Relaxed surfaces of Cu3O (I-4m2)

Miller indices refer to the conventional cell with roughly a = 3.6 Å, c = 44.3 Å. A slab's termination, or an adsorbate's site, needn't be the most stable one. Unless it was free, the lattice is the bulk crystal's, which may come from another functional.

A (001) slab (18 Cu and 6 O atoms), relaxed in r2SCAN:
24
Lattice="3.6411 0 0 0 3.6411 0 0 0 33.5311" pbc="T T F"
O 0 0 7.023
Cu 1.821 0 7.28
Cu 0 1.821 7.399
Cu 1.821 1.821 9.371
O 1.821 0 9.885
Cu 0 0 10.354
O 0 0 12.361
Cu 1.821 0 13.234
Cu 0 1.821 13.234
Cu 1.821 1.821 15.012
Cu 0 0 15.051
Cu 1.821 0 16.765
Cu 0 1.821 16.767
Cu 0 0 18.481
Cu 1.821 1.821 18.52
Cu 1.821 0 20.297
Cu 0 1.821 20.297
O 0 0 21.171
Cu 0 0 23.177
O 0 1.821 23.646
Cu 1.821 1.821 24.16
Cu 1.821 0 26.132
Cu 0 1.821 26.251
O 0 0 26.508

A (001) slab with H added as an adsorbate (72 Cu, 1 H and 24 O atoms), relaxed in r2SCAN with the first 52 atoms held:
97
Lattice="7.2822 0 0 0 7.2822 0 0 0 33.5311" pbc="T T F"
O 0 0 5.773
O 3.641 0 5.773
O 0 3.641 5.773
O 3.641 3.641 5.773
Cu 1.821 0 6.03
Cu 5.462 0 6.03
Cu 1.821 3.641 6.03
Cu 5.462 3.641 6.03
Cu 0 1.821 6.149
Cu 3.641 1.821 6.149
Cu 0 5.462 6.149
Cu 3.641 5.462 6.149
Cu 1.821 1.821 8.121
Cu 5.462 1.821 8.121
Cu 1.821 5.462 8.121
Cu 5.462 5.462 8.121
O 1.821 0 8.635
O 5.462 0 8.635
O 1.821 3.641 8.635
O 5.462 3.641 8.635
Cu 0 0 9.104
Cu 3.641 0 9.104
Cu 0 3.641 9.104
Cu 3.641 3.641 9.104
O 0 0 11.111
O 3.641 0 11.111
O 0 3.641 11.111
O 3.641 3.641 11.111
Cu 1.821 0 11.984
Cu 5.462 0 11.984
Cu 0 1.821 11.984
Cu 3.641 1.821 11.984
Cu 1.821 3.641 11.984
Cu 5.462 3.641 11.984
Cu 0 5.462 11.984
Cu 3.641 5.462 11.984
Cu 0 0 13.801
Cu 3.641 0 13.801
Cu 1.821 1.821 13.762
Cu 5.462 1.821 13.762
Cu 0 3.641 13.801
Cu 3.641 3.641 13.801
Cu 1.821 5.462 13.762
Cu 5.462 5.462 13.762
Cu 1.821 0 15.515
Cu 5.462 0 15.515
Cu 0 1.821 15.517
Cu 3.641 1.821 15.517
Cu 1.821 3.641 15.515
Cu 5.462 3.641 15.515
Cu 0 5.462 15.517
Cu 3.641 5.462 15.517
Cu 0 0.005 17.235
Cu 3.641 0.007 17.244
Cu 0 3.636 17.217
Cu 3.641 3.636 17.223
Cu 1.821 1.804 17.278
Cu 5.462 1.804 17.278
Cu 1.825 5.476 17.264
Cu 5.458 5.476 17.264
Cu 0 1.763 19.049
Cu 1.824 3.639 19.002
Cu 5.458 3.639 19.002
Cu 0 5.497 18.99
Cu 3.641 5.478 19.027
Cu 3.641 1.815 19.063
Cu 1.794 7.28 19.12
Cu 5.488 7.28 19.12
O 0 3.605 19.88
O 3.641 3.693 19.872
O 3.641 7.251 19.917
O 0 7.264 20.041
Cu 0 4.427 21.492
Cu 3.641 3.785 21.901
Cu 3.641 0.022 21.966
O 3.641 1.911 22.046
Cu 0 0.071 22.339
Cu 1.846 1.932 22.4
Cu 5.436 1.932 22.4
O 0 1.959 22.368
O 3.641 5.52 22.538
O 0 5.562 22.936
Cu 1.866 5.504 23.086
Cu 5.417 5.504 23.086
Cu 0 2.848 23.996
Cu 1.804 0.414 24.484
Cu 5.478 0.414 24.484
O 3.641 0.378 24.986
Cu 3.641 2.2 25.18
Cu 3.641 5.815 25.191
O 0 0.319 25.34
Cu 1.833 3.97 25.394
Cu 5.449 3.97 25.394
Cu 0 5.713 25.366
O 0 3.845 25.574
O 3.641 3.996 25.688
H 0 0.729 26.212

A (001) slab (72 Cu and 24 O atoms), relaxed in r2SCAN with the first 52 atoms held:
96
Lattice="7.2822 0 0 0 7.2822 0 0 0 33.5311" pbc="T T F"
O 0 0 5.773
O 3.641 0 5.773
O 0 3.641 5.773
O 3.641 3.641 5.773
Cu 1.821 0 6.03
Cu 5.462 0 6.03
Cu 1.821 3.641 6.03
Cu 5.462 3.641 6.03
Cu 0 1.821 6.149
Cu 3.641 1.821 6.149
Cu 0 5.462 6.149
Cu 3.641 5.462 6.149
Cu 1.821 1.821 8.121
Cu 5.462 1.821 8.121
Cu 1.821 5.462 8.121
Cu 5.462 5.462 8.121
O 1.821 0 8.635
O 5.462 0 8.635
O 1.821 3.641 8.635
O 5.462 3.641 8.635
Cu 0 0 9.104
Cu 3.641 0 9.104
Cu 0 3.641 9.104
Cu 3.641 3.641 9.104
O 0 0 11.111
O 3.641 0 11.111
O 0 3.641 11.111
O 3.641 3.641 11.111
Cu 1.821 0 11.984
Cu 5.462 0 11.984
Cu 0 1.821 11.984
Cu 3.641 1.821 11.984
Cu 1.821 3.641 11.984
Cu 5.462 3.641 11.984
Cu 0 5.462 11.984
Cu 3.641 5.462 11.984
Cu 0 0 13.801
Cu 3.641 0 13.801
Cu 1.821 1.821 13.762
Cu 5.462 1.821 13.762
Cu 0 3.641 13.801
Cu 3.641 3.641 13.801
Cu 1.821 5.462 13.762
Cu 5.462 5.462 13.762
Cu 1.821 0 15.515
Cu 5.462 0 15.515
Cu 0 1.821 15.517
Cu 3.641 1.821 15.517
Cu 1.821 3.641 15.515
Cu 5.462 3.641 15.515
Cu 0 5.462 15.517
Cu 3.641 5.462 15.517
Cu 0 0.001 17.238
Cu 3.641 0.009 17.244
Cu 0 3.636 17.216
Cu 3.641 3.636 17.226
Cu 1.824 1.807 17.282
Cu 5.458 1.807 17.282
Cu 1.823 5.473 17.268
Cu 5.459 5.473 17.268
Cu 0 1.752 19.048
Cu 1.835 3.64 19.02
Cu 5.448 3.64 19.02
Cu 0 5.496 19.008
Cu 3.641 5.488 19.022
Cu 3.641 1.819 19.083
Cu 1.801 7.277 19.104
Cu 5.482 7.277 19.104
O 0 3.577 19.822
O 3.641 3.711 19.89
O 3.641 7.262 19.936
O 0 7.279 20.054
Cu 0 4.351 21.473
Cu 3.641 0.066 21.942
Cu 3.641 3.842 21.902
O 3.641 1.96 22.08
Cu 0 0.139 22.152
O 0 2.03 22.422
Cu 1.853 1.999 22.512
Cu 5.429 1.999 22.512
O 3.641 5.577 22.544
O 0 5.635 22.757
Cu 1.85 5.558 23.18
Cu 5.432 5.558 23.18
Cu 0 2.821 24.131
Cu 1.769 0.466 24.734
Cu 5.513 0.466 24.734
O 3.641 0.465 24.87
Cu 3.641 2.295 25.115
O 0 0.398 25.188
Cu 3.641 5.897 25.167
Cu 0 5.853 25.31
Cu 1.826 4.073 25.399
Cu 5.456 4.073 25.399
O 0 3.991 25.602
O 3.641 4.077 25.669

A (001) slab with O added as an adsorbate (72 Cu and 25 O atoms), relaxed in r2SCAN with the first 52 atoms held:
97
Lattice="7.2822 0 0 0 7.2822 0 0 0 33.5311" pbc="T T F"
O 0 0 5.773
O 3.641 0 5.773
O 0 3.641 5.773
O 3.641 3.641 5.773
Cu 1.821 0 6.03
Cu 5.462 0 6.03
Cu 1.821 3.641 6.03
Cu 5.462 3.641 6.03
Cu 0 1.821 6.149
Cu 3.641 1.821 6.149
Cu 0 5.462 6.149
Cu 3.641 5.462 6.149
Cu 1.821 1.821 8.121
Cu 5.462 1.821 8.121
Cu 1.821 5.462 8.121
Cu 5.462 5.462 8.121
O 1.821 0 8.635
O 5.462 0 8.635
O 1.821 3.641 8.635
O 5.462 3.641 8.635
Cu 0 0 9.104
Cu 3.641 0 9.104
Cu 0 3.641 9.104
Cu 3.641 3.641 9.104
O 0 0 11.111
O 3.641 0 11.111
O 0 3.641 11.111
O 3.641 3.641 11.111
Cu 1.821 0 11.984
Cu 5.462 0 11.984
Cu 0 1.821 11.984
Cu 3.641 1.821 11.984
Cu 1.821 3.641 11.984
Cu 5.462 3.641 11.984
Cu 0 5.462 11.984
Cu 3.641 5.462 11.984
Cu 0 0 13.801
Cu 3.641 0 13.801
Cu 1.821 1.821 13.762
Cu 5.462 1.821 13.762
Cu 0 3.641 13.801
Cu 3.641 3.641 13.801
Cu 1.821 5.462 13.762
Cu 5.462 5.462 13.762
Cu 1.821 0 15.515
Cu 5.462 0 15.515
Cu 0 1.821 15.517
Cu 3.641 1.821 15.517
Cu 1.821 3.641 15.515
Cu 5.462 3.641 15.515
Cu 0 5.462 15.517
Cu 3.641 5.462 15.517
Cu 3.644 0.013 17.232
Cu 7.279 0.031 17.226
Cu 3.647 3.625 17.231
Cu 7.277 3.616 17.236
Cu 1.838 5.463 17.246
Cu 1.794 1.818 17.299
Cu 5.484 1.825 17.304
Cu 5.447 5.456 17.254
Cu 0.008 5.482 18.928
Cu 1.837 3.639 19.026
Cu 3.643 5.453 19.032
Cu 1.818 7.281 19.021
Cu 5.469 7.267 19.028
Cu 3.649 1.814 19.065
Cu 5.448 3.656 19.082
Cu 7.257 1.806 19.33
O 0.03 3.754 19.812
O 3.617 3.646 19.94
O 3.639 7.251 19.907
O 0.024 7.144 19.967
O 6.969 1.873 21.488
Cu 0.046 0.052 21.888
Cu 7.274 3.659 21.909
Cu 3.537 7.181 21.89
Cu 3.389 3.623 21.953
Cu 5.269 1.862 22.143
O 3.417 1.757 22.287
O 3.665 5.41 22.445
O 0.127 5.453 22.429
Cu 5.542 5.39 22.707
Cu 1.899 5.553 23.331
Cu 2.037 1.179 23.44
O 0.286 0.561 23.672
Cu 6.045 7.254 24.534
Cu 6.05 3.386 24.597
Cu 2.306 3.424 24.752
O 4.178 3.42 24.785
Cu 4.195 1.58 25.034
Cu 4.317 5.26 25.021
O 0.511 3.371 25.248
O 4.433 7.057 25.478
Cu 0.659 1.462 25.6
Cu 0.64 5.241 25.589
Cu 2.567 6.977 25.622
O 0.843 6.968 26.21

A (001) slab with O added as an adsorbate (72 Cu and 25 O atoms), relaxed in r2SCAN with the first 52 atoms held:
97
Lattice="7.2822 0 0 0 7.2822 0 0 0 33.5311" pbc="T T F"
O 0 0 5.773
O 3.641 0 5.773
O 0 3.641 5.773
O 3.641 3.641 5.773
Cu 1.821 0 6.03
Cu 5.462 0 6.03
Cu 1.821 3.641 6.03
Cu 5.462 3.641 6.03
Cu 0 1.821 6.149
Cu 3.641 1.821 6.149
Cu 0 5.462 6.149
Cu 3.641 5.462 6.149
Cu 1.821 1.821 8.121
Cu 5.462 1.821 8.121
Cu 1.821 5.462 8.121
Cu 5.462 5.462 8.121
O 1.821 0 8.635
O 5.462 0 8.635
O 1.821 3.641 8.635
O 5.462 3.641 8.635
Cu 0 0 9.104
Cu 3.641 0 9.104
Cu 0 3.641 9.104
Cu 3.641 3.641 9.104
O 0 0 11.111
O 3.641 0 11.111
O 0 3.641 11.111
O 3.641 3.641 11.111
Cu 1.821 0 11.984
Cu 5.462 0 11.984
Cu 0 1.821 11.984
Cu 3.641 1.821 11.984
Cu 1.821 3.641 11.984
Cu 5.462 3.641 11.984
Cu 0 5.462 11.984
Cu 3.641 5.462 11.984
Cu 0 0 13.801
Cu 3.641 0 13.801
Cu 1.821 1.821 13.762
Cu 5.462 1.821 13.762
Cu 0 3.641 13.801
Cu 3.641 3.641 13.801
Cu 1.821 5.462 13.762
Cu 5.462 5.462 13.762
Cu 1.821 0 15.515
Cu 5.462 0 15.515
Cu 0 1.821 15.517
Cu 3.641 1.821 15.517
Cu 1.821 3.641 15.515
Cu 5.462 3.641 15.515
Cu 0 5.462 15.517
Cu 3.641 5.462 15.517
Cu 0.002 3.642 17.232
Cu 3.639 3.642 17.232
Cu 0.002 7.281 17.234
Cu 3.639 7.281 17.234
Cu 1.821 1.819 17.276
Cu 5.462 1.82 17.271
Cu 1.821 5.463 17.276
Cu 5.462 5.463 17.273
Cu 0.001 1.816 19.047
Cu 3.64 1.816 19.047
Cu 5.462 3.642 19.039
Cu 0.001 5.466 19.048
Cu 3.64 5.466 19.048
Cu 5.462 7.281 19.041
Cu 1.821 3.644 19.058
Cu 1.821 7.28 19.063
O 3.648 0.009 19.935
O 7.276 0.009 19.935
O 3.645 3.633 19.91
O 7.278 3.633 19.91
Cu 3.701 0.003 21.938
Cu 7.223 0.003 21.938
Cu 3.686 3.639 21.921
Cu 7.237 3.639 21.921
O 3.68 5.458 22.343
O 7.244 5.458 22.343
O 3.644 1.828 22.422
O 7.279 1.828 22.422
Cu 1.821 5.408 22.785
Cu 1.821 1.871 22.864
Cu 5.462 1.913 22.98
Cu 5.462 5.322 23.073
Cu 5.462 0.019 24.745
Cu 1.821 0.119 24.819
O 1.821 5.382 24.797
Cu 5.462 3.543 25.119
Cu 3.837 5.392 25.134
Cu 7.086 5.392 25.134
O 3.666 7.256 25.111
O 7.257 7.256 25.111
Cu 3.711 1.789 25.161
Cu 7.212 1.789 25.161
Cu 1.821 3.431 25.189
O 3.668 3.567 25.548
O 7.256 3.567 25.548

A (001) slab (72 Cu and 24 O atoms), relaxed in r2SCAN with the first 52 atoms held:
96
Lattice="7.2822 0 0 0 7.2822 0 0 0 33.5311" pbc="T T F"
O 0 0 5.773
O 3.641 0 5.773
O 0 3.641 5.773
O 3.641 3.641 5.773
Cu 1.821 0 6.03
Cu 5.462 0 6.03
Cu 1.821 3.641 6.03
Cu 5.462 3.641 6.03
Cu 0 1.821 6.149
Cu 3.641 1.821 6.149
Cu 0 5.462 6.149
Cu 3.641 5.462 6.149
Cu 1.821 1.821 8.121
Cu 5.462 1.821 8.121
Cu 1.821 5.462 8.121
Cu 5.462 5.462 8.121
O 1.821 0 8.635
O 5.462 0 8.635
O 1.821 3.641 8.635
O 5.462 3.641 8.635
Cu 0 0 9.104
Cu 3.641 0 9.104
Cu 0 3.641 9.104
Cu 3.641 3.641 9.104
O 0 0 11.111
O 3.641 0 11.111
O 0 3.641 11.111
O 3.641 3.641 11.111
Cu 1.821 0 11.984
Cu 5.462 0 11.984
Cu 0 1.821 11.984
Cu 3.641 1.821 11.984
Cu 1.821 3.641 11.984
Cu 5.462 3.641 11.984
Cu 0 5.462 11.984
Cu 3.641 5.462 11.984
Cu 0 0 13.801
Cu 3.641 0 13.801
Cu 1.821 1.821 13.762
Cu 5.462 1.821 13.762
Cu 0 3.641 13.801
Cu 3.641 3.641 13.801
Cu 1.821 5.462 13.762
Cu 5.462 5.462 13.762
Cu 1.821 0 15.515
Cu 5.462 0 15.515
Cu 0 1.821 15.517
Cu 3.641 1.821 15.517
Cu 1.821 3.641 15.515
Cu 5.462 3.641 15.515
Cu 0 5.462 15.517
Cu 3.641 5.462 15.517
Cu 3.64 0 17.232
Cu 7.281 0 17.232
Cu 3.64 3.641 17.233
Cu 7.281 3.641 17.233
Cu 1.82 1.821 17.274
Cu 5.461 1.821 17.274
Cu 1.82 5.462 17.274
Cu 5.461 5.462 17.274
Cu 1.817 0 19.049
Cu 5.459 0 19.049
Cu 3.64 1.821 19.048
Cu 7.281 1.821 19.049
Cu 1.817 3.642 19.05
Cu 3.64 5.463 19.048
Cu 7.281 5.463 19.047
Cu 5.459 3.642 19.05
O 3.637 0.002 19.924
O 7.278 0.001 19.923
O 3.637 3.642 19.923
O 7.278 3.643 19.923
Cu 3.603 0.004 21.931
Cu 7.244 0.003 21.93
Cu 3.602 3.644 21.931
Cu 7.243 3.645 21.93
O 3.595 1.824 22.402
O 7.237 1.824 22.399
O 3.595 5.465 22.4
O 7.236 5.465 22.401
Cu 1.774 1.825 22.917
Cu 5.417 1.826 22.913
Cu 1.775 5.465 22.915
Cu 5.416 5.464 22.914
Cu 1.769 0.005 24.886
Cu 5.41 0.005 24.883
Cu 1.77 3.646 24.887
Cu 5.41 3.647 24.888
Cu 3.59 1.827 25.003
Cu 7.23 1.827 25.005
Cu 3.589 5.467 25.004
Cu 7.231 5.467 25.005
O 3.591 0.006 25.257
O 7.231 0.006 25.256
O 3.59 3.647 25.267
O 7.232 3.647 25.263
